Relaxed structures: Pm-3m PrCd(110) on P63mc AlN(11-20)

4 cells of PrCd(110) on 3 of AlN(11-20), with [1-10] along [1-100]; the film is strained by −1.3% and −3.1% in the plane and +2.8% along its normal. The learned potential PET-MAD placed the film on the substrate, for up to three pairs of terminations. DFT then relaxed up to 6 Å on each side of the interface, with the rest of the substrate held and the rest of the film rigid, and the same atoms of each slab alone.

The interface (72 Al, 20 Cd, 72 N and 20 Pr atoms), relaxed in r2SCAN+rVV10:
184
Lattice="0 5.3721 0 -14.9154 0 0 0 0 44.8" pbc="T T F"
N -11.808 0.896 6.971
N -6.837 0.896 6.971
N -1.865 0.896 6.971
N -14.293 4.478 6.972
N -9.321 4.478 6.972
N -4.349 4.478 6.972
Al -10.046 0.734 7.143
Al -5.074 0.734 7.143
Al -0.102 0.734 7.143
Al -12.53 4.64 7.139
Al -7.559 4.64 7.139
Al -2.587 4.64 7.139
N -14.324 1.79 8.492
Al -12.428 1.804 8.455
N -9.353 1.79 8.492
Al -7.456 1.804 8.455
N -4.381 1.79 8.492
Al -2.484 1.804 8.455
N -11.838 3.582 8.49
Al -9.943 3.568 8.454
N -6.867 3.582 8.49
Al -4.971 3.568 8.454
N -1.895 3.582 8.49
Al 0.001 3.568 8.454
N -11.853 0.905 10.047
N -6.881 0.905 10.047
N -1.909 0.905 10.047
N -14.338 4.468 10.047
N -9.366 4.468 10.047
N -4.395 4.468 10.047
Al -9.953 0.891 10.066
Al -4.981 0.891 10.066
Al -0.009 0.891 10.066
Al -12.438 4.482 10.066
Al -7.466 4.482 10.066
Al -2.494 4.482 10.066
N -14.333 1.79 11.6
Al -12.438 1.794 11.602
N -9.361 1.79 11.6
Al -7.466 1.794 11.602
N -4.39 1.79 11.6
Al -2.494 1.794 11.602
N -11.848 3.582 11.599
Al -9.952 3.579 11.601
N -6.876 3.582 11.599
Al -4.98 3.579 11.601
N -1.904 3.582 11.599
Al -0.009 3.579 11.601
N -11.849 0.895 13.148
Al -9.952 0.895 13.148
N -6.878 0.895 13.148
Al -4.98 0.895 13.148
N -1.906 0.895 13.148
Al -0.008 0.895 13.148
N -14.335 4.477 13.148
Al -12.438 4.477 13.148
N -9.364 4.477 13.148
Al -7.466 4.477 13.148
N -4.392 4.477 13.148
Al -2.494 4.477 13.148
N -14.335 1.791 14.699
Al -12.438 1.791 14.699
N -9.364 1.791 14.699
Al -7.466 1.791 14.699
N -4.392 1.791 14.699
Al -2.494 1.791 14.699
N -11.849 3.581 14.699
Al -9.952 3.581 14.699
N -6.878 3.581 14.699
Al -4.98 3.581 14.699
N -1.906 3.581 14.699
Al -0.008 3.581 14.699
N -11.849 0.895 16.25
Al -9.952 0.895 16.25
N -6.878 0.895 16.25
Al -4.98 0.895 16.25
N -1.906 0.895 16.25
Al -0.008 0.895 16.25
N -14.335 4.477 16.25
Al -12.438 4.477 16.25
N -9.364 4.477 16.25
Al -7.466 4.477 16.25
N -4.392 4.477 16.25
Al -2.494 4.477 16.25
N -14.335 1.791 17.801
Al -12.438 1.791 17.801
N -9.364 1.791 17.801
Al -7.466 1.791 17.801
N -4.392 1.791 17.801
Al -2.494 1.791 17.801
N -11.849 3.581 17.801
Al -9.952 3.581 17.801
N -6.878 3.581 17.801
Al -4.98 3.581 17.801
N -1.906 3.581 17.801
Al -0.008 3.581 17.801
Al -9.954 0.889 19.349
Al -0.016 0.896 19.349
Al -7.474 4.476 19.349
Al -2.496 4.483 19.349
N -11.85 0.9 19.352
N -6.881 0.895 19.359
Al -4.982 0.891 19.357
N -1.914 0.904 19.36
N -14.339 4.477 19.359
Al -12.439 4.481 19.357
N -9.372 4.468 19.36
N -4.393 4.472 19.352
N -14.345 1.783 20.898
Al -12.45 1.805 20.894
N -9.366 1.771 20.905
Al -7.469 1.798 20.906
N -4.409 1.774 20.921
Al -2.51 1.812 20.908
N -11.866 3.598 20.921
Al -9.968 3.56 20.909
N -6.887 3.589 20.898
Al -4.992 3.568 20.894
N -1.908 3.602 20.905
Al -0.011 3.575 20.906
Al -9.967 0.848 22.443
N -11.853 0.922 22.446
N -4.395 4.45 22.446
Al -2.509 4.526 22.443
N -6.89 0.909 22.494
Al -4.984 0.861 22.502
N -1.91 0.939 22.469
Al -0.024 0.881 22.452
N -9.368 4.435 22.47
N -14.348 4.463 22.495
Al -12.442 4.511 22.502
Al -7.481 4.492 22.453
N -14.322 1.775 23.948
Al -12.465 1.921 23.934
Al -5.006 3.452 23.936
N -6.863 3.597 23.948
N -9.401 1.687 24.003
N -4.344 1.705 24.026
Al -7.564 1.909 23.951
Al -2.499 1.908 24.005
Al -9.957 3.467 24.007
Al -0.107 3.464 23.953
N -11.803 3.668 24.028
N -1.944 3.689 24.004
Pr -14.253 0.472 26.019
Pr -10.436 0.459 25.966
Pr -6.795 4.902 26.017
Pr -2.981 4.926 25.97
Cd -4.89 2.298 26.571
Cd -12.348 3.083 26.57
Cd -1.602 2.301 26.808
Cd -9.068 3.088 26.81
Cd -12.478 0.047 28.927
Cd -5.023 5.336 28.927
Cd -1.375 0.022 28.97
Cd -8.833 5.362 28.969
Pr -6.927 2.638 29.151
Pr -14.382 2.746 29.152
Pr -10.73 2.712 29.345
Pr -3.271 2.671 29.343
Pr -14.397 0.009 31.956
Pr -10.668 0.009 31.956
Pr -6.939 0.009 31.956
Pr -3.21 0.009 31.956
Cd -12.533 2.695 31.956
Cd -8.804 2.695 31.956
Cd -5.075 2.695 31.956
Cd -1.346 2.695 31.956
Pr -14.4 2.688 34.686
Pr -10.671 2.688 34.686
Pr -6.943 2.688 34.686
Pr -3.214 2.688 34.686
Cd -12.526 0.004 35.062
Cd -8.797 0.004 35.062
Cd -5.068 0.004 35.062
Cd -1.339 0.004 35.062
Cd -12.528 2.697 37.42
Cd -8.799 2.697 37.42
Cd -5.07 2.697 37.42
Cd -1.341 2.697 37.42
Pr -14.394 0.008 37.787
Pr -10.665 0.008 37.787
Pr -6.937 0.008 37.787
Pr -3.208 0.008 37.787

The strained slab of Pm-3m PrCd(110) alone (20 Cd and 20 Pr atoms), relaxed in r2SCAN+rVV10:
40
Lattice="0 5.3721 0 -14.9154 0 0 0 0 25.6" pbc="T T F"
Pr -14.558 0.009 7.205
Pr -10.829 0.009 7.205
Pr -7.1 0.009 7.205
Pr -3.371 0.009 7.205
Cd -12.693 2.695 7.362
Cd -8.964 2.695 7.362
Cd -5.235 2.695 7.362
Cd -1.506 2.695 7.362
Cd -12.693 0.007 9.889
Cd -8.964 0.007 9.889
Cd -5.235 0.007 9.889
Cd -1.506 0.007 9.889
Pr -14.557 2.693 10.078
Pr -10.828 2.693 10.078
Pr -7.099 2.693 10.078
Pr -3.37 2.693 10.078
Pr -14.557 0.006 12.791
Pr -10.828 0.006 12.791
Pr -7.1 0.006 12.791
Pr -3.371 0.006 12.791
Cd -12.693 2.692 12.791
Cd -8.964 2.692 12.791
Cd -5.235 2.692 12.791
Cd -1.506 2.692 12.791
Pr -14.561 2.685 15.521
Pr -10.832 2.685 15.521
Pr -7.103 2.685 15.521
Pr -3.374 2.685 15.521
Cd -12.686 0.001 15.897
Cd -8.957 0.001 15.897
Cd -5.228 0.001 15.897
Cd -1.5 0.001 15.897
Cd -12.688 2.694 18.255
Cd -8.959 2.694 18.255
Cd -5.23 2.694 18.255
Cd -1.501 2.694 18.255
Pr -14.555 0.005 18.622
Pr -10.826 0.005 18.622
Pr -7.097 0.005 18.622
Pr -3.368 0.005 18.622
